Relaxed crystal structures

YMo2N3 (P-62m), relaxed in r2SCAN:
{"group": "P-62m", "cell": {"a": 5.567, "c": 6.633}, "sites": [["Y", "1a", 0, 0, 0], ["Y", "1b", 0, 0, 0.5], ["Mo", "4h", "1/3", "2/3", 0.177], ["N", "6i", 0.3188, 0, 0.2509]]}

YMo2N3 (Cmcm), relaxed in r2SCAN:
{"group": "Cmcm", "cell": {"a": 3.179, "b": 11.515, "c": 8.256}, "sites": [["Y", "4c", 0, 0.7664, 0.25], ["Mo", "4a", 0, 0, 0], ["Mo", "4c", 0, 0.4961, 0.25], ["N", "8f", 0, 0.376, 0.0771], ["N", "4c", 0, 0.1134, 0.25]]}

YMo2N3 (P4/mmm), relaxed in r2SCAN:
{"group": "P4/mmm", "cell": {"a": 4.041, "c": 13.466}, "sites": [["Mo", "2f", 0, 0.5, 0], ["N", "1c", 0.5, 0.5, 0], ["Mo", "2g", 0, 0, 0.1504], ["N", "4i", 0, 0.5, 0.1555], ["Y", "2h", 0.5, 0.5, 0.254], ["Mo", "2g", 0, 0, 0.382], ["N", "4i", 0, 0.5, 0.3824], ["Y", "1d", 0.5, 0.5, 0.5]]}

YMo2N3 (I-4m2), relaxed in r2SCAN:
{"group": "I-4m2", "cell": {"a": 4.059, "c": 19.224}, "sites": [["Mo", "4f", 0, 0.5, 0.9999], ["N", "2b", 0, 0, 0.5], ["Mo", "4e", 0, 0, 0.1027], ["N", "4f", 0, 0.5, 0.1042], ["N", "4f", 0, 0.5, 0.8838], ["Y", "4e", 0, 0, 0.3196], ["N", "2c", 0, 0.5, 0.25]]}

YMoN2 (P4/mmm), relaxed in r2SCAN:
{"group": "P4/mmm", "cell": {"a": 3.982, "c": 3.237}, "sites": [["Mo", "1a", 0, 0, 0], ["N", "2f", 0, 0.5, 0], ["Y", "1d", 0.5, 0.5, 0.5]]}

YMo2N3 (Immm), relaxed in r2SCAN:
{"group": "Immm", "cell": {"a": 3.066, "b": 4.11, "c": 10.932}, "sites": [["Y", "2a", 0, 0, 0], ["Mo", "4i", 0, 0, 0.313], ["N", "2c", 0.5, 0.5, 0], ["N", "4j", 0.5, 0, 0.1691]]}

YMo2N3 (Cmmm), relaxed in r2SCAN:
{"group": "Cmmm", "cell": {"a": 12.119, "b": 3.977, "c": 3.156}, "sites": [["Y", "2c", 0.5, 0, 0.5], ["Mo", "4g", 0.1668, 0, 0], ["N", "2a", 0, 0, 0], ["N", "4g", 0.3407, 0, 0]]}

YMo2N3 (P2/m), relaxed in r2SCAN:
{"group": "P2/m", "cell": {"a": 9.25, "b": 4.005, "c": 7.264, "beta": 120.59}, "sites": [["Mo", "1b", 0, 0.5, 0], ["Mo", "2m", 0.2441, 0, 0.1426], ["Mo", "2m", 0.0129, 0, 0.2822], ["Mo", "1d", 0.5, 0, 0], ["N", "2n", 0.2589, 0.5, 0.1487], ["N", "2n", 0.0222, 0.5, 0.3066], ["N", "2m", 0.2393, 0, 0.8475], ["N", "2m", 0.2952, 0, 0.4466], ["N", "1e", 0.5, 0.5, 0], ["Y", "1h", 0.5, 0.5, 0.5], ["Y", "2n", 0.2297, 0.5, 0.6828]]}

YMo2N3 (P63/mcm), relaxed in r2SCAN:
{"group": "P6_3/mcm", "cell": {"a": 5.101, "c": 11.772}, "sites": [["Y", "4d", "1/3", "2/3", 0], ["Mo", "2b", 0, 0, 0], ["Mo", "6g", 0.665, 0, 0.25], ["N", "12k", 0.3223, 0, 0.1421]]}

YMo2N3 (P-31m), relaxed in r2SCAN:
{"group": "P-31m", "cell": {"a": 5.136, "c": 19.227}, "sites": [["Y", "2c", "1/3", "2/3", 0], ["N", "6k", 0.3355, 0, 0.0817], ["Mo", "6k", 0.6702, 0, 0.1469], ["N", "6k", 0.336, 0, 0.2119], ["Y", "4h", "1/3", "2/3", 0.295], ["N", "6k", 0.6657, 0, 0.3759], ["Mo", "6k", 0.3259, 0, 0.4384]]}

YMo2N3 (C2/m), relaxed in r2SCAN:
{"group": "C2/m", "cell": {"a": 5.187, "b": 9, "c": 19.175, "beta": 95.99}, "sites": [["Y", "4g", 0, 0.3335, 0], ["N", "4i", 0.6951, 0, 0.082], ["N", "8j", 0.6996, 0.3318, 0.0819], ["Mo", "4i", 0.3864, 0, 0.1475], ["Mo", "8j", 0.392, 0.3352, 0.1475], ["N", "4i", 0.7461, 0, 0.213], ["N", "8j", 0.75, 0.332, 0.213], ["Y", "8j", 0.1138, 0.3331, 0.2955], ["N", "4i", 0.4856, 0, 0.3764], ["N", "8j", 0.4714, 0.3247, 0.3782], ["Mo", "4i", 0.8773, 0, 0.437], ["Mo", "8j", 0.8234, 0.3523, 0.4382]]}

YMo2N3 (P-62m), relaxed in r2SCAN:
{"group": "P-62m", "cell": {"a": 5.147, "c": 38.456}, "sites": [["Mo", "3f", 0.298, 0, 0], ["Mo", "6i", 0.6923, 0, 0.0609], ["N", "6i", 0.3433, 0, 0.0916], ["Y", "4h", "1/3", "2/3", 0.1325], ["N", "6i", 0.6644, 0, 0.1737], ["Mo", "6i", 0.3298, 0, 0.2063], ["N", "6i", 0.6645, 0, 0.2389], ["Y", "4h", "1/3", "2/3", 0.2796], ["N", "6i", 0.3358, 0, 0.3205], ["Mo", "6i", 0.6701, 0, 0.3531], ["N", "6i", 0.3357, 0, 0.3858], ["Y", "4h", "1/3", "2/3", 0.4265], ["N", "6i", 0.6643, 0, 0.4674], ["Mo", "3g", 0.3299, 0, 0.5]]}

YMo2N3 (P-3), relaxed in r2SCAN:
{"group": "P-3", "cell": {"a": 5.138, "c": 19.223}, "sites": [["Y", "2d", "1/3", "2/3", 0.0001], ["N", "6g", 0.334, -0.0005, 0.0817], ["Mo", "6g", 0.6685, 0.0018, 0.147], ["N", "6g", 0.3324, -0.0015, 0.212], ["Y", "2d", "1/3", "2/3", 0.2951], ["Y", "2c", 0, 0, 0.295], ["N", "6g", 0.6659, -0.0034, 0.3761], ["Mo", "6g", 0.3437, 0.0115, 0.4385]]}

YMo2N3 (P4/mmm), relaxed in r2SCAN:
{"group": "P4/mmm", "cell": {"a": 4.038, "c": 27.008}, "sites": [["Y", "1c", 0.5, 0.5, 0], ["N", "4i", 0, 0.5, 0.0545], ["Mo", "2g", 0, 0, 0.0572], ["Mo", "4i", 0, 0.5, 0.1313], ["N", "2h", 0.5, 0.5, 0.1327], ["Mo", "2g", 0, 0, 0.2067], ["N", "4i", 0, 0.5, 0.2095], ["Y", "2h", 0.5, 0.5, 0.2578], ["Mo", "2g", 0, 0, 0.3233], ["N", "4i", 0, 0.5, 0.3234], ["Y", "2h", 0.5, 0.5, 0.3797], ["Mo", "2g", 0, 0, 0.4418], ["N", "4i", 0, 0.5, 0.4413], ["Y", "1d", 0.5, 0.5, 0.5]]}

YMo2N3 (P21/c), relaxed in r2SCAN:
{"group": "P2_1/c", "cell": {"a": 19.799, "b": 8.691, "c": 5.112, "beta": 95.56}, "sites": [["Y", "4e", 0.0023, 0.1479, 0.1939], ["Y", "4e", 0.2922, 0.6464, 0.8034], ["Y", "4e", 0.2977, 0.1486, 0.9176], ["Mo", "4e", 0.144, 0.1667, 0.9034], ["Mo", "4e", 0.147, 0.5001, 0.9077], ["Mo", "4e", 0.1501, 0.6666, 0.4058], ["Mo", "4e", 0.437, 0.1653, 0.3139], ["Mo", "4e", 0.4382, 0.5008, 0.3111], ["Mo", "4e", 0.4434, 0.6661, 0.818], ["N", "4e", 0.0794, 0.1667, 0.5512], ["N", "4e", 0.0831, 0.5066, 0.5482], ["N", "4e", 0.0855, 0.6731, 0.0458], ["N", "4e", 0.2082, 0.1724, 0.5917], ["N", "4e", 0.2106, 0.0069, 0.096], ["N", "4e", 0.2144, 0.667, 0.102], ["N", "4e", 0.3734, 0.1657, 0.6141], ["N", "4e", 0.3777, 0.508, 0.6234], ["N", "4e", 0.3799, 0.6749, 0.1286]]}

Y2Mo3N6 (P-62m), relaxed in r2SCAN:
{"group": "P-62m", "cell": {"a": 5.106, "c": 11.54}, "sites": [["Mo", "3f", 0.6697, 0, 0], ["N", "6i", 0.3381, 0, 0.1091], ["Y", "4h", "1/3", "2/3", 0.2459], ["N", "6i", 0.3399, 0, 0.3899], ["Mo", "1b", 0, 0, 0.5], ["Mo", "2d", "1/3", "2/3", 0.5]]}

Y2Mo3N6 (Pbcn), relaxed in r2SCAN:
{"group": "Pbcn", "cell": {"a": 8.709, "b": 5.128, "c": 11.582}, "sites": [["Y", "8d", 0.1479, 0.1929, 0.0036], ["Mo", "4c", 0, 0.353, 0.25], ["Mo", "8d", 0.1667, 0.1501, 0.7445], ["N", "8d", 0.0068, 0.018, 0.3587], ["N", "8d", 0.1667, 0.4783, 0.6346], ["N", "8d", 0.1731, 0.4859, 0.8544]]}
